Relaxed structures from a DFT study of these cases:
- H2 adsorbed on amorphous Ta2O5 with 4.7 OH per nm², carrying the product of O-H* + Ru(dmbd)(CO)3 → O-Ru(CO)3(dmbd·H)*
- the reaction Ru(CO)3(dmbd·H)* + H2 → RuH(CO)3* + dmbd·H2 on amorphous Ta2O5 with 4.7 OH per nm², carrying the product of O-H* + Ru(dmbd)(CO)3 → O-Ru(CO)3(dmbd·H)*
- the reaction Ru(CO)3(dmbd·H)* + H2 → RuH(CO)3(dmbd·H)* + H* (with that H on an atom that held the fragment) on amorphous Ta2O5 with 4.7 OH per nm², carrying the product of O-H* + Ru(dmbd)(CO)3 → O-Ru(CO)3(dmbd·H)*

They can include metastable forms and reference structures, such as a clean host or a free molecule. Learned potentials proposed many of the starting structures, and made any amorphous part.

A slab (C9H24O69RuTa24), relaxed in r2SCAN+rVV10 with the first 49 atoms held:
127
Lattice="11.1278 0 0 -0.443 11.4116 0 0 0 30" pbc="T T F"
H 3.724 9.519 6
H 2.882 7.387 6.176
O 2.842 9.295 6.318
O 2.924 6.495 6.567
H 0.595 9.244 6.573
H 1.854 0.684 7.546
O 0.745 9.534 7.479
H 6.773 5.905 7.679
O 9.882 7.999 7.74
O 7.698 6.181 7.752
O 4.599 10.292 7.785
O 2.536 0.328 8.125
O 4.84 5.154 8.054
Ta 2.679 9.712 8.248
Ta 3.183 6.081 8.387
O 7.596 0.341 8.471
O 9.711 10.951 8.577
H 5.228 4.592 8.747
O 1.61 5.16 8.701
O 10.525 2.332 8.774
O 10.202 5.142 8.752
Ta 9.133 6.652 8.841
O 3.209 7.957 8.753
Ta 5.841 0.005 9.033
O 1.934 2.64 8.963
Ta 10.502 9.309 9.037
O 4.866 1.625 9.154
Ta 9.224 1.087 9.33
Ta 0.372 3.85 9.551
O 7.918 2.576 9.663
O 1.227 9.526 9.707
Ta 3.028 1.444 9.814
O 8.508 8.423 9.819
O 3.427 10.754 9.916
O -0.254 7.551 10.128
O 3.652 5.792 10.381
O 8.093 5.994 10.474
O 5.946 4.169 10.618
O 5.814 10.594 10.649
Ta 7.89 4.029 10.814
O 9.86 3.814 10.904
O 9.649 0.663 11.041
O 5.704 8.032 10.97
O 10.435 9.963 11.014
O 1.763 1.004 11.234
O 3.557 2.826 11.165
O 1.224 3.877 11.188
Ta 7.494 7.897 11.373
O 2.809 8.551 11.393
Ta 0.816 8.427 11.537
Ta 4.33 4.611 11.551
Ta 4.376 9.519 11.609
Ta -0.21 11.404 12.217
O 1.226 6.731 12.358
O 7.712 9.41 12.464
O 3.757 11.217 12.507
O -0.052 2.029 12.557
O 7.999 3.508 12.589
Ta 1.938 2.717 12.712
O 10.224 8.091 12.716
O 0.995 9.981 12.721
O 5.378 5.499 12.896
Ta 10.026 3.582 12.994
O 2.923 4.599 12.955
O 9.959 5.428 12.982
O 7.698 6.834 12.997
O 4.822 9.027 13.345
O 3.546 2.295 13.71
O 9.699 11.111 13.696
O 1.614 0.871 13.762
O 0.782 3.926 13.818
Ta 1.733 5.847 13.984
Ta 3.462 0.374 14.079
Ta 9.649 7.006 14.068
O 3.01 7.235 14.158
Ta 8.195 10.154 14.161
O 6.694 11.287 14.245
Ta 6.474 5.971 14.344
O 9.418 3.188 14.771
O 0.169 6.645 14.913
O 8.675 8.482 14.96
O 2.862 10.081 15.024
O 8.327 5.7 15.134
Ta 3.963 8.545 15.127
O 5.637 7.281 15.256
O 6.236 4.38 15.371
O 4.803 0.782 15.468
O 2.428 5.21 15.745
H 3.107 4.528 15.785
Ta 8.01 3.787 15.899
Ta 6.514 0.342 16.063
O 7.326 2.024 16.214
O 5.377 9.693 16.158
O 7.982 10.726 16.177
H 6.05 9.088 16.492
H 3.016 6.815 16.667
O 3.311 7.744 16.743
H 10.821 4.945 16.848
H 10.747 9.09 16.78
H 8.347 10.227 16.913
H 10.753 2.882 17.274
H 0.528 6.467 17.399
H -0.147 9.398 17.416
O 8.604 4.227 17.534
C 0.088 5.519 17.675
O 7.87 7.772 17.927
O 6.358 0.155 17.979
C 10.723 2.572 18.315
C 8.457 6.876 18.319
H 5.495 10.804 18.381
H 0.376 1.814 18.454
H 9.763 2.092 18.508
C 0.54 4.883 18.85
Ru 9.457 5.386 19.047
C -0.109 3.688 19.291
H 2.555 5.11 19.371
H 1.669 6.627 19.43
C 1.603 5.565 19.664
C 8.135 4.58 20.206
C 10.072 6.459 20.431
H 1.133 2.661 20.717
C 0.162 3.168 20.683
H 1.498 5.434 20.738
O 7.376 4.066 20.882
H 10.533 2.431 20.955
O 10.405 7.136 21.294
H 0.162 3.947 21.444

A slab (C9H24O69RuTa24), relaxed in r2SCAN+rVV10 with the first 49 atoms held:
127
Lattice="11.1278 0 0 -0.443 11.4116 0 0 0 30" pbc="T T F"
H 3.724 9.519 6
H 2.882 7.387 6.176
O 2.842 9.295 6.318
O 2.924 6.495 6.567
H 0.595 9.244 6.573
H 1.854 0.684 7.546
O 0.745 9.534 7.479
H 6.773 5.905 7.679
O 9.882 7.999 7.74
O 7.698 6.181 7.752
O 4.599 10.292 7.785
O 2.536 0.328 8.125
O 4.84 5.154 8.054
Ta 2.679 9.712 8.248
Ta 3.183 6.081 8.387
O 7.596 0.341 8.471
O 9.711 10.951 8.577
H 5.228 4.592 8.747
O 1.61 5.16 8.701
O 10.525 2.332 8.774
O 10.202 5.142 8.752
Ta 9.133 6.652 8.841
O 3.209 7.957 8.753
Ta 5.841 0.005 9.033
O 1.934 2.64 8.963
Ta 10.502 9.309 9.037
O 4.866 1.625 9.154
Ta 9.224 1.087 9.33
Ta 0.372 3.85 9.551
O 7.918 2.576 9.663
O 1.227 9.526 9.707
Ta 3.028 1.444 9.814
O 8.508 8.423 9.819
O 3.427 10.754 9.916
O -0.254 7.551 10.128
O 3.652 5.792 10.381
O 8.093 5.994 10.474
O 5.946 4.169 10.618
O 5.814 10.594 10.649
Ta 7.89 4.029 10.814
O 9.86 3.814 10.904
O 9.649 0.663 11.041
O 5.704 8.032 10.97
O 10.435 9.963 11.014
O 1.763 1.004 11.234
O 3.557 2.826 11.165
O 1.224 3.877 11.188
Ta 7.494 7.897 11.373
O 2.809 8.551 11.393
Ta 0.816 8.427 11.538
Ta 4.33 4.611 11.551
Ta 4.376 9.52 11.607
Ta -0.211 11.404 12.218
O 1.228 6.731 12.36
O 7.713 9.409 12.464
O 3.758 11.216 12.506
O -0.052 2.029 12.556
O 7.999 3.51 12.589
Ta 1.939 2.717 12.712
O 10.23 8.093 12.724
O 0.997 9.984 12.718
O 5.379 5.501 12.895
Ta 10.027 3.584 12.993
O 2.923 4.598 12.955
O 9.959 5.43 12.984
O 7.701 6.834 12.997
O 4.826 9.027 13.343
O 3.548 2.294 13.707
O 9.698 11.111 13.697
O 1.613 0.872 13.763
O 0.782 3.926 13.819
Ta 1.731 5.844 13.986
Ta 3.462 0.374 14.077
Ta 9.651 7.006 14.075
O 3.008 7.235 14.159
Ta 8.195 10.152 14.162
O 6.694 11.285 14.245
Ta 6.476 5.971 14.343
O 9.418 3.186 14.769
O 0.169 6.635 14.919
O 8.669 8.48 14.962
O 2.861 10.078 15.02
O 8.328 5.698 15.134
Ta 3.965 8.545 15.118
O 5.638 7.28 15.254
O 6.235 4.38 15.369
O 4.8 0.78 15.468
O 2.442 5.207 15.74
H 3.147 4.55 15.767
Ta 8.009 3.784 15.896
Ta 6.511 0.34 16.065
O 7.324 2.022 16.21
O 5.374 9.691 16.156
O 7.979 10.724 16.181
H 6.043 9.085 16.498
H 3.026 6.82 16.67
O 3.321 7.75 16.746
H 10.821 4.919 16.838
H 8.324 10.215 16.919
H 10.738 2.84 17.206
H 0.556 6.411 17.422
O 8.603 4.216 17.532
C 0.105 5.462 17.677
O 6.353 0.15 17.977
O 7.943 7.744 17.992
C 10.707 2.504 18.239
H 0.344 1.726 18.354
H 9.739 2.038 18.426
C 8.513 6.835 18.378
H 5.485 10.801 18.38
C 0.564 4.786 18.826
H 4.278 8.897 18.795
Ru 9.492 5.315 19.067
C -0.095 3.587 19.242
H 2.589 4.976 19.316
H 1.719 6.498 19.45
H 4.532 9.153 19.449
C 1.647 5.429 19.645
C 8.167 4.498 20.217
C 10.138 6.34 20.474
H 1.152 2.507 20.623
C 0.186 3.025 20.615
H 1.561 5.259 20.716
H 10.553 2.287 20.874
O 7.407 3.978 20.887
H 0.202 3.78 21.399
O 10.491 6.983 21.355

A slab (C9H22O69RuTa24), relaxed in r2SCAN+rVV10 with the first 49 atoms held:
125
Lattice="11.1278 0 0 -0.443 11.4116 0 0 0 30" pbc="T T F"
H 3.724 9.519 6
H 2.882 7.387 6.176
O 2.842 9.295 6.318
O 2.924 6.495 6.567
H 0.595 9.244 6.573
H 1.854 0.684 7.546
O 0.745 9.534 7.479
H 6.773 5.905 7.679
O 9.882 7.999 7.74
O 7.698 6.181 7.752
O 4.599 10.292 7.785
O 2.536 0.328 8.125
O 4.84 5.154 8.054
Ta 2.679 9.712 8.248
Ta 3.183 6.081 8.387
O 7.596 0.341 8.471
O 9.711 10.951 8.577
H 5.228 4.592 8.747
O 1.61 5.16 8.701
O 10.525 2.332 8.774
O 10.202 5.142 8.752
Ta 9.133 6.652 8.841
O 3.209 7.957 8.753
Ta 5.841 0.005 9.033
O 1.934 2.64 8.963
Ta 10.502 9.309 9.037
O 4.866 1.625 9.154
Ta 9.224 1.087 9.33
Ta 0.372 3.85 9.551
O 7.918 2.576 9.663
O 1.227 9.526 9.707
Ta 3.028 1.444 9.814
O 8.508 8.423 9.819
O 3.427 10.754 9.916
O -0.254 7.551 10.128
O 3.652 5.792 10.381
O 8.093 5.994 10.474
O 5.946 4.169 10.618
O 5.814 10.594 10.649
Ta 7.89 4.029 10.814
O 9.86 3.814 10.904
O 9.649 0.663 11.041
O 5.704 8.032 10.97
O 10.435 9.963 11.014
O 1.763 1.004 11.234
O 3.557 2.826 11.165
O 1.224 3.877 11.188
Ta 7.494 7.897 11.373
O 2.809 8.551 11.393
Ta 0.817 8.425 11.544
Ta 4.33 4.611 11.556
Ta 4.375 9.524 11.608
Ta -0.209 11.403 12.217
O 1.235 6.744 12.388
O -0.042 2.025 12.543
O 7.722 9.412 12.459
O 3.753 11.213 12.516
O 8.004 3.527 12.585
Ta 1.947 2.713 12.714
O 10.239 8.101 12.739
O 0.999 9.986 12.72
O 5.392 5.462 12.92
Ta 10.051 3.594 12.953
O 2.921 4.599 12.959
O 9.976 5.44 12.985
O 7.704 6.834 13.005
O 4.837 9.022 13.336
O 3.551 2.294 13.705
O 9.7 11.11 13.699
O 1.61 0.872 13.765
O 0.781 3.92 13.817
Ta 1.73 5.837 14.013
Ta 3.455 0.373 14.088
Ta 9.665 7.009 14.088
O 3.042 7.2 14.18
Ta 8.198 10.148 14.158
O 6.695 11.281 14.236
Ta 6.495 5.947 14.358
O 9.406 3.11 14.696
O 0.173 6.633 14.944
O 8.668 8.481 14.969
O 2.885 10.065 14.999
O 8.369 5.672 15.129
Ta 3.994 8.529 15.117
O 5.661 7.274 15.257
O 6.29 4.391 15.432
O 4.808 0.796 15.462
H 3.157 4.615 15.841
O 2.388 5.19 15.773
Ta 8.102 3.77 15.875
Ta 6.522 0.357 16.048
O 5.394 9.705 16.146
H 0.533 10.318 16.117
O 7.349 2.037 16.198
O 7.984 10.751 16.172
H 10.86 0.129 16.416
H 10.799 2.105 16.405
H 6.07 9.108 16.488
H 2.949 6.904 16.748
O 3.324 7.802 16.756
H 0.515 3.619 16.86
H 8.399 10.348 16.939
C 0.118 11.001 16.867
C 0.318 2.57 17.143
H 3.561 2.566 17.312
C 1.641 0.478 17.391
C 1.541 1.836 17.471
O 8.9 4.059 17.48
H 2.455 10.153 17.588
H -0.27 10.364 17.673
H 3.764 0.277 17.761
O 6.344 0.198 17.96
C 2.708 2.641 17.996
C 2.384 11.173 17.963
H 2.451 3.697 18.087
H 5.534 10.847 18.411
Ru 10.225 3.286 18.826
C 9.656 1.553 18.957
H 3.061 2.289 18.967
O 9.324 0.462 19.067
H 2.284 11.115 19.056
C 0.414 2.838 20.069
C 9.145 4.193 20.246
O 1.196 2.564 20.858
O 8.466 4.488 21.109

A slab (C3H12O69RuTa24), relaxed in r2SCAN+rVV10 with the first 49 atoms held:
109
Lattice="11.1278 0 0 -0.443 11.4116 0 0 0 30" pbc="T T F"
H 3.724 9.519 6
H 2.882 7.387 6.176
O 2.842 9.295 6.318
O 2.924 6.495 6.567
H 0.595 9.244 6.573
H 1.854 0.684 7.546
O 0.745 9.534 7.479
H 6.773 5.905 7.679
O 9.882 7.999 7.74
O 7.698 6.181 7.752
O 4.599 10.292 7.785
O 2.536 0.328 8.125
O 4.84 5.154 8.054
Ta 2.679 9.712 8.248
Ta 3.183 6.081 8.387
O 7.596 0.341 8.471
O 9.711 10.951 8.577
H 5.228 4.592 8.747
O 1.61 5.16 8.701
O 10.525 2.332 8.774
O 10.202 5.142 8.752
Ta 9.133 6.652 8.841
O 3.209 7.957 8.753
Ta 5.841 0.005 9.033
O 1.934 2.64 8.963
Ta 10.502 9.309 9.037
O 4.866 1.625 9.154
Ta 9.224 1.087 9.33
Ta 0.372 3.85 9.551
O 7.918 2.576 9.663
O 1.227 9.526 9.707
Ta 3.028 1.444 9.814
O 8.508 8.423 9.819
O 3.427 10.754 9.916
O -0.254 7.551 10.128
O 3.652 5.792 10.381
O 8.093 5.994 10.474
O 5.946 4.169 10.618
O 5.814 10.594 10.649
Ta 7.89 4.029 10.814
O 9.86 3.814 10.904
O 9.649 0.663 11.041
O 5.704 8.032 10.97
O 10.435 9.963 11.014
O 1.763 1.004 11.234
O 3.557 2.826 11.165
O 1.224 3.877 11.188
Ta 7.494 7.897 11.373
O 2.809 8.551 11.393
Ta 0.805 8.451 11.538
Ta 4.325 4.612 11.572
Ta 4.378 9.499 11.614
Ta -0.205 11.409 12.22
O -0.014 2.013 12.544
O 1.27 6.8 12.47
O 7.679 9.419 12.472
O 3.818 11.188 12.543
O 8.019 3.567 12.588
Ta 1.979 2.698 12.717
O 10.195 8.082 12.664
O 0.994 9.979 12.722
Ta 10.075 3.592 12.924
O 5.402 5.41 12.948
O 2.911 4.613 12.986
O 10.078 5.433 13.019
O 7.694 6.819 12.992
O 4.756 8.897 13.338
O 3.592 2.292 13.694
O 9.711 11.106 13.691
O 1.668 0.858 13.765
O 0.806 3.877 13.827
Ta 1.635 5.834 14.036
Ta 3.522 0.367 14.111
Ta 9.632 7.047 14.073
Ta 8.181 10.191 14.152
O 6.738 11.392 14.253
Ta 6.515 5.889 14.388
O 3.041 6.975 14.508
O 9.413 3.012 14.627
O 0.138 6.779 14.937
O 8.646 8.512 14.95
O 2.953 10.037 14.978
O 8.422 5.663 15.073
Ta 4.046 8.491 15.184
O 5.688 7.226 15.293
O 4.858 0.817 15.483
O 6.406 4.386 15.508
Ta 8.29 3.776 15.9
O 1.707 5.04 16.019
O 5.488 9.697 16.041
Ta 6.59 0.431 16.097
H 2.485 4.472 16.089
O 8.023 10.781 16.173
O 7.443 2.08 16.369
H 6.165 9.12 16.415
O 0.956 1.393 16.869
O 3.419 8.013 16.93
H 8.408 10.312 16.917
H 2.839 7.272 17.129
C 0.746 2.459 17.195
O 9.468 4.2 17.185
Ru 0.442 4.365 17.82
O 6.328 0.095 17.96
H 0.171 5.917 18.194
H 5.428 10.745 18.324
C 2.072 4.63 18.643
O 3.067 4.832 19.171
C 10.768 3.976 19.435
O 10.28 3.761 20.444

A molecule (C6H12), relaxed in r2SCAN+rVV10:
18
C6H12
H 2.099 -1.588 0.18
C -1.186 1.406 -0.675
C -0.207 0.621 0.151
C 0.25 1.392 1.357
C 0.208 -0.621 -0.151
C -0.213 -1.373 -1.382
C 1.149 -1.425 0.7
H -0.699 2.274 -1.133
H -1.662 0.831 -1.465
H -0.576 1.534 2.062
H 1.075 0.93 1.892
H 0.57 2.395 1.057
H 0.668 -1.767 -1.897
H -0.772 -0.776 -2.097
H -0.823 -2.242 -1.114
H 0.729 -2.419 0.882
H 1.366 -0.978 1.666
H -1.977 1.806 -0.033

A slab (C3H12O69RuTa24), relaxed in r2SCAN+rVV10 with the first 49 atoms held:
109
Lattice="11.1278 0 0 -0.443 11.4116 0 0 0 30" pbc="T T F"
H 3.724 9.519 6
H 2.882 7.387 6.176
O 2.842 9.295 6.318
O 2.924 6.495 6.567
H 0.595 9.244 6.573
H 1.854 0.684 7.546
O 0.745 9.534 7.479
H 6.773 5.905 7.679
O 9.882 7.999 7.74
O 7.698 6.181 7.752
O 4.599 10.292 7.785
O 2.536 0.328 8.125
O 4.84 5.154 8.054
Ta 2.679 9.712 8.248
Ta 3.183 6.081 8.387
O 7.596 0.341 8.471
O 9.711 10.951 8.577
H 5.228 4.592 8.747
O 1.61 5.16 8.701
O 10.525 2.332 8.774
O 10.202 5.142 8.752
Ta 9.133 6.652 8.841
O 3.209 7.957 8.753
Ta 5.841 0.005 9.033
O 1.934 2.64 8.963
Ta 10.502 9.309 9.037
O 4.866 1.625 9.154
Ta 9.224 1.087 9.33
Ta 0.372 3.85 9.551
O 7.918 2.576 9.663
O 1.227 9.526 9.707
Ta 3.028 1.444 9.814
O 8.508 8.423 9.819
O 3.427 10.754 9.916
O -0.254 7.551 10.128
O 3.652 5.792 10.381
O 8.093 5.994 10.474
O 5.946 4.169 10.618
O 5.814 10.594 10.649
Ta 7.89 4.029 10.814
O 9.86 3.814 10.904
O 9.649 0.663 11.041
O 5.704 8.032 10.97
O 10.435 9.963 11.014
O 1.763 1.004 11.234
O 3.557 2.826 11.165
O 1.224 3.877 11.188
Ta 7.494 7.897 11.373
O 2.809 8.551 11.393
Ta 0.791 8.446 11.536
Ta 4.291 4.616 11.587
Ta 4.376 9.48 11.571
Ta -0.248 11.38 12.261
O 1.319 6.826 12.46
O 10.052 7.982 12.535
O 7.563 9.416 12.494
O -0.031 1.999 12.564
O 8.089 3.696 12.631
O 3.857 11.111 12.57
Ta 2.032 2.642 12.705
O 0.943 9.928 12.76
O 5.419 5.396 12.919
Ta 10.123 3.578 12.955
O 2.888 4.649 12.983
O 7.714 6.792 12.975
O 10.465 5.404 13.294
O 4.724 8.754 13.281
O 3.626 2.214 13.643
O 9.629 11.022 13.636
O 1.668 0.809 13.765
O 0.915 3.734 13.899
Ta 1.387 5.787 14.02
Ta 3.515 0.277 14.123
Ta 9.619 7.156 14.124
O 7.301 0.337 14.171
Ta 8.007 10.244 14.169
Ta 6.564 5.829 14.334
O 9.46 3.002 14.66
O 2.858 6.91 14.782
O 0.2 7.219 14.824
O 2.956 9.919 14.912
O 8.467 5.644 15.035
Ta 4.053 8.338 15.041
O 8.652 8.579 14.972
O 5.661 7.104 15.256
O 6.074 9.697 15.34
O 6.442 4.296 15.418
O 4.855 0.747 15.452
Ta 8.264 3.724 15.915
H 0.798 4.112 15.899
Ta 6.631 0.441 16.023
O 0.795 5.075 15.955
H 6.39 9.119 16.048
O 8.174 11.003 16.127
O 7.403 2.093 16.519
H 8.436 10.427 16.85
H 9.976 6.746 16.956
O 4.218 8.602 16.974
O 9.279 4.258 17.296
H 3.403 8.605 17.49
H 5.272 10.191 17.727
O 5.777 11.021 17.68
Ru 10.831 5.626 17.759
C 0.9 7.008 18.017
O 1.59 7.913 18.161
C 0.737 4.22 18.773
C 9.813 6.194 19.204
O 1.321 3.51 19.438
O 9.165 6.561 20.069

A slab (C9H24O69RuTa24), relaxed in r2SCAN+rVV10 with the first 49 atoms held:
127
Lattice="11.1278 0 0 -0.443 11.4116 0 0 0 30" pbc="T T F"
H 3.724 9.519 6
H 2.882 7.387 6.176
O 2.842 9.295 6.318
O 2.924 6.495 6.567
H 0.595 9.244 6.573
H 1.854 0.684 7.546
O 0.745 9.534 7.479
H 6.773 5.905 7.679
O 9.882 7.999 7.74
O 7.698 6.181 7.752
O 4.599 10.292 7.785
O 2.536 0.328 8.125
O 4.84 5.154 8.054
Ta 2.679 9.712 8.248
Ta 3.183 6.081 8.387
O 7.596 0.341 8.471
O 9.711 10.951 8.577
H 5.228 4.592 8.747
O 1.61 5.16 8.701
O 10.525 2.332 8.774
O 10.202 5.142 8.752
Ta 9.133 6.652 8.841
O 3.209 7.957 8.753
Ta 5.841 0.005 9.033
O 1.934 2.64 8.963
Ta 10.502 9.309 9.037
O 4.866 1.625 9.154
Ta 9.224 1.087 9.33
Ta 0.372 3.85 9.551
O 7.918 2.576 9.663
O 1.227 9.526 9.707
Ta 3.028 1.444 9.814
O 8.508 8.423 9.819
O 3.427 10.754 9.916
O -0.254 7.551 10.128
O 3.652 5.792 10.381
O 8.093 5.994 10.474
O 5.946 4.169 10.618
O 5.814 10.594 10.649
Ta 7.89 4.029 10.814
O 9.86 3.814 10.904
O 9.649 0.663 11.041
O 5.704 8.032 10.97
O 10.435 9.963 11.014
O 1.763 1.004 11.234
O 3.557 2.826 11.165
O 1.224 3.877 11.188
Ta 7.494 7.897 11.373
O 2.809 8.551 11.393
Ta 0.816 8.434 11.539
Ta 4.331 4.611 11.555
Ta 4.377 9.519 11.607
Ta -0.211 11.406 12.218
O 1.236 6.747 12.391
O 7.717 9.415 12.453
O 3.765 11.216 12.506
O -0.048 2.027 12.552
O 8.003 3.517 12.588
Ta 1.945 2.712 12.714
O 10.24 8.097 12.728
O 1.001 9.988 12.716
O 5.385 5.479 12.912
Ta 10.038 3.588 12.974
O 2.922 4.598 12.965
O 9.976 5.435 12.972
O 7.702 6.832 12.994
O 4.821 9.018 13.34
O 3.554 2.293 13.703
O 9.7 11.114 13.695
O 1.619 0.874 13.761
O 0.782 3.917 13.824
Ta 1.732 5.841 13.999
Ta 3.468 0.37 14.079
Ta 9.658 7.002 14.072
O 3.048 7.181 14.203
Ta 8.191 10.157 14.154
O 6.684 11.278 14.238
Ta 6.483 5.967 14.355
O 9.411 3.169 14.741
O 0.161 6.621 14.942
O 8.657 8.478 14.938
O 2.871 10.069 15.003
O 8.348 5.691 15.118
Ta 3.984 8.542 15.13
O 5.661 7.293 15.259
O 6.254 4.411 15.428
O 4.803 0.782 15.468
O 2.33 5.178 15.808
Ta 8.046 3.792 15.899
H 3.11 4.614 15.864
Ta 6.52 0.351 16.061
O 7.34 2.03 16.183
O 5.381 9.701 16.159
O 7.989 10.737 16.168
O 0.123 1.199 16.538
H 6.045 9.102 16.523
H 2.953 6.899 16.747
H 10.33 9.029 16.728
H 0.43 4.696 16.832
O 3.321 7.8 16.762
H 8.387 10.278 16.914
C 10.967 2.182 17.029
H -0.093 5.217 17.138
H 8.306 7.678 17.177
O 8.725 4.16 17.526
H 0.633 8.942 17.731
C 10.675 8.923 17.761
O 6.376 0.176 17.97
Ru 10.667 3.763 18.237
C 8.594 7.628 18.233
H 10.334 9.819 18.301
C 10.089 7.682 18.371
H 5.52 10.849 18.421
H 1.73 6.203 18.479
H 8.135 6.738 18.656
H 8.148 8.503 18.727
C 1.253 3.622 18.969
C 10.831 6.737 18.995
H 1.578 7.86 19.022
C 1.192 6.857 19.174
O 2.294 3.517 19.429
C 9.967 2.718 19.626
H 9.187 5.459 19.614
C 10.271 5.481 19.551
H 1.474 6.535 20.181
O 9.536 2.109 20.486
H 10.695 5.27 20.534

A slab (C9H24O69RuTa24), relaxed in r2SCAN+rVV10 with the first 49 atoms held:
127
Lattice="11.1278 0 0 -0.443 11.4116 0 0 0 30" pbc="T T F"
H 3.724 9.519 6
H 2.882 7.387 6.176
O 2.842 9.295 6.318
O 2.924 6.495 6.567
H 0.595 9.244 6.573
H 1.854 0.684 7.546
O 0.745 9.534 7.479
H 6.773 5.905 7.679
O 9.882 7.999 7.74
O 7.698 6.181 7.752
O 4.599 10.292 7.785
O 2.536 0.328 8.125
O 4.84 5.154 8.054
Ta 2.679 9.712 8.248
Ta 3.183 6.081 8.387
O 7.596 0.341 8.471
O 9.711 10.951 8.577
H 5.228 4.592 8.747
O 1.61 5.16 8.701
O 10.525 2.332 8.774
O 10.202 5.142 8.752
Ta 9.133 6.652 8.841
O 3.209 7.957 8.753
Ta 5.841 0.005 9.033
O 1.934 2.64 8.963
Ta 10.502 9.309 9.037
O 4.866 1.625 9.154
Ta 9.224 1.087 9.33
Ta 0.372 3.85 9.551
O 7.918 2.576 9.663
O 1.227 9.526 9.707
Ta 3.028 1.444 9.814
O 8.508 8.423 9.819
O 3.427 10.754 9.916
O -0.254 7.551 10.128
O 3.652 5.792 10.381
O 8.093 5.994 10.474
O 5.946 4.169 10.618
O 5.814 10.594 10.649
Ta 7.89 4.029 10.814
O 9.86 3.814 10.904
O 9.649 0.663 11.041
O 5.704 8.032 10.97
O 10.435 9.963 11.014
O 1.763 1.004 11.234
O 3.557 2.826 11.165
O 1.224 3.877 11.188
Ta 7.494 7.897 11.373
O 2.809 8.551 11.393
Ta 0.815 8.437 11.534
Ta 4.333 4.61 11.554
Ta 4.377 9.518 11.609
Ta -0.214 11.406 12.221
O 1.228 6.747 12.376
O 7.709 9.412 12.462
O 3.76 11.213 12.51
O -0.051 2.027 12.551
O 8.002 3.509 12.587
Ta 1.941 2.709 12.712
O 10.218 8.095 12.706
O 0.993 9.982 12.722
O 5.387 5.466 12.918
Ta 10.032 3.587 12.979
O 2.924 4.594 12.966
O 9.966 5.43 12.972
O 7.693 6.83 12.997
O 4.817 9.016 13.342
O 3.545 2.288 13.706
O 9.694 11.112 13.696
O 1.612 0.867 13.757
O 0.782 3.919 13.819
Ta 1.732 5.842 13.979
Ta 3.46 0.365 14.082
Ta 9.641 7.011 14.058
O 3.056 7.171 14.181
Ta 8.188 10.156 14.161
O 6.686 11.283 14.246
Ta 6.481 5.957 14.365
O 9.417 3.167 14.752
O 0.16 6.645 14.902
O 8.66 8.481 14.954
O 2.864 10.061 15.004
O 8.352 5.69 15.124
Ta 3.976 8.532 15.131
O 5.651 7.283 15.266
O 6.263 4.406 15.44
O 4.796 0.78 15.468
O 2.272 5.222 15.825
Ta 8.061 3.788 15.915
H 3.018 4.618 15.909
Ta 6.513 0.356 16.066
O 7.332 2.034 16.203
O 5.373 9.695 16.151
O 7.978 10.734 16.178
H 6.051 9.096 16.488
O 0.71 1.881 16.671
H 2.919 6.875 16.726
O 3.28 7.782 16.746
H 0.176 5.24 16.771
H 0.414 8.294 16.921
H 8.366 10.269 16.924
C 0.248 2.779 17.187
H 10.863 5.767 17.184
H 9.895 7.862 17.408
O 8.765 4.175 17.525
H 10.509 9.503 17.637
C 10.775 8.44 17.691
O 6.346 0.166 17.971
Ru 10.717 4.314 18.286
H 5.486 10.833 18.409
H 9.199 6.446 18.599
H 2.1 9.034 18.778
C 1.305 4.613 18.97
C 0.194 8.113 19.047
C 9.899 6.08 19.347
O 2.361 4.798 19.362
C 1.263 9.069 19.484
H 0.885 10.097 19.467
C 10.238 3.302 19.798
C -0.203 7.053 19.784
H 9.324 5.7 20.191
H 1.643 8.871 20.483
O 9.943 2.712 20.727
C 0.396 6.758 21.142
H 1.479 6.876 21.165
H 0.172 5.734 21.448
H -0.023 7.416 21.909
